Relaxed point defects in CaPdSn (Pnma)

Each is one defect in a periodic cell, named by the atoms that it adds and removes. Nearby atoms may have rearranged, and its site needn't be the most stable one. Unless it was free, the lattice is the bulk crystal's, which may come from another functional.

One interstitial H atom (Ca8HPd8Sn8), relaxed in r2SCAN with the lattice free:
25
Lattice="7.3363 4.6237 -0.0466 -14.6727 0 0.0932 -7.3881 -9.2475 8.0856" pbc="T T T"
Sn 2.436 3.451 0.612
Sn -4.86 3.451 0.697
H -0.423 3.451 0.691
Pd -2.092 3.451 0.845
Pd 5.226 3.451 0.839
Ca 0.124 1.203 1.533
Ca -7.213 1.075 1.58
Ca 3.782 1.136 2.505
Ca -3.555 1.142 2.552
Pd -13.21 -1.173 3.298
Pd -5.802 -1.173 3.281
Sn -1.297 -1.173 3.462
Sn -8.615 -1.173 3.59
Sn -13.471 -3.492 4.726
Sn -6.134 -3.477 4.679
Pd -1.574 -3.479 4.917
Pd -8.91 -3.49 4.964
Ca -18.546 -5.797 5.682
Ca -11.174 -5.797 5.67
Ca -7.492 -5.797 6.539
Ca -14.816 -5.797 6.692
Pd -19.914 -8.106 7.346
Pd -12.578 -8.111 7.3
Sn -9.819 -8.143 7.527
Sn -17.155 -8.074 7.574
